Relaxed surfaces of Fe5Al6 (I4/mmm)

Miller indices refer to the conventional cell with roughly a = 2.9 Å, c = 32.1 Å. A slab's termination, or an adsorbate's site, needn't be the most stable one. Unless it was free, the lattice is the bulk crystal's, which may come from another functional.

A (001) slab (12 Al and 10 Fe atoms), relaxed in r2SCAN+rVV10:
22
Lattice="4.2061 0 0 0 4.2076 0 0 0 27.6935" pbc="T T F"
Al 0 0 7.069
Al 2.103 2.104 7.069
Fe 2.103 0 8.288
Fe 0 2.104 8.288
Al 0 0 9.719
Al 2.103 2.104 9.719
Fe 2.103 0 11.177
Fe 0 2.104 11.177
Al 0 0 12.463
Al 2.103 2.104 12.463
Fe 2.103 0 13.847
Fe 0 2.104 13.847
Al 0 0 15.231
Al 2.103 2.104 15.231
Fe 2.103 0 16.516
Fe 0 2.104 16.516
Al 0 0 17.975
Al 2.103 2.104 17.975
Fe 2.103 0 19.405
Fe 0 2.104 19.405
Al 0 0 20.625
Al 2.103 2.104 20.625
